Relaxed structures: Li5CuO4

In Li5CuO4, a fraction x of the Cu atoms was replaced by Ag. Every composition used one cell of 20 atoms with 2 of these sites, and the atoms and the lattice relaxed.

Li5CuO4 (C2/m), relaxed in PBEsol (VASP):
{"group": "C2/m", "cell": {"a": 4.631, "b": 9.108, "c": 4.625, "beta": 105.4}, "sites": [["Cu", "2d", 0, 0.5, 0.5], ["Li", "2a", 0, 0, 0], ["Li", "4g", 0, 0.2865, 0], ["Li", "4h", 0, 0.2049, 0.5], ["O", "8j", 0.2329, 0.358, 0.7411]]}

Li5CuO4 (C2/m), relaxed in WC (GPAW):
{"group": "C2/m", "cell": {"a": 4.688, "b": 9.196, "c": 4.684, "beta": 105.64}, "sites": [["Cu", "2d", 0, 0.5, 0.5], ["Li", "2a", 0, 0, 0], ["Li", "4g", 0, 0.2879, 0], ["Li", "4h", 0, 0.2038, 0.5], ["O", "8j", 0.232, 0.3585, 0.7402]]}

Li10CuAgO8 (C2/m), relaxed in PBEsol (VASP):
{"group": "C2/m", "cell": {"a": 9.336, "b": 9.286, "c": 4.656, "beta": 104.73}, "sites": [["Ag", "2b", 0, 0.5, 0], ["Cu", "2c", 0, 0, 0.5], ["Li", "4g", 0, 0.2021, 0], ["Li", "4h", 0, 0.2875, 0.5], ["Li", "4i", 0.2472, 0, 0.2546], ["Li", "8j", 0.2497, 0.2853, 0.2512], ["O", "8j", 0.1191, 0.1396, 0.3883], ["O", "8j", 0.1259, 0.3511, 0.8798]]}

Li10CuAgO8 (C2/m), relaxed in r2SCAN (VASP):
{"group": "C2/m", "cell": {"a": 9.322, "b": 9.322, "c": 4.629, "beta": 105.11}, "sites": [["Ag", "2b", 0, 0.5, 0], ["Cu", "2c", 0, 0, 0.5], ["Li", "4g", 0, 0.2047, 0], ["Li", "4h", 0, 0.2852, 0.5], ["Li", "4i", 0.248, 0, 0.2547], ["Li", "8j", 0.2499, 0.2835, 0.2523], ["O", "8j", 0.1193, 0.1393, 0.3878], ["O", "8j", 0.1261, 0.3508, 0.8795]]}

Li10CuAgO8 (C2/m), relaxed in WC (GPAW):
{"group": "C2/m", "cell": {"a": 9.423, "b": 9.364, "c": 4.715, "beta": 104.43}, "sites": [["Ag", "2c", 0, 0, 0.5], ["Cu", "2b", 0, 0.5, 0], ["Li", "4g", 0, 0.2112, 0], ["Li", "4h", 0, 0.2988, 0.5], ["Li", "4i", 0.2475, 0.5, 0.7542], ["Li", "8j", 0.2498, 0.2134, 0.7511], ["O", "8j", 0.1188, 0.3607, 0.8886], ["O", "8j", 0.1251, 0.1481, 0.3807]]}

Li5AgO4 (C2/m), relaxed in HSE06 (VASP):
{"group": "C2/m", "cell": {"a": 4.668, "b": 9.486, "c": 4.66, "beta": 102.67}, "sites": [["Ag", "2d", 0, 0.5, 0.5], ["Li", "2a", 0, 0, 0], ["Li", "4g", 0, 0.28, 0], ["Li", "4h", 0, 0.2123, 0.5], ["O", "8j", 0.2424, 0.3541, 0.7479]]}

Li5AgO4 (C2/m), relaxed in PBEsol (VASP):
{"group": "C2/m", "cell": {"a": 4.69, "b": 9.431, "c": 4.685, "beta": 103.08}, "sites": [["Ag", "2d", 0, 0.5, 0.5], ["Li", "2a", 0, 0, 0], ["Li", "4g", 0, 0.2827, 0], ["Li", "4h", 0, 0.2094, 0.5], ["O", "8j", 0.2439, 0.3532, 0.7492]]}
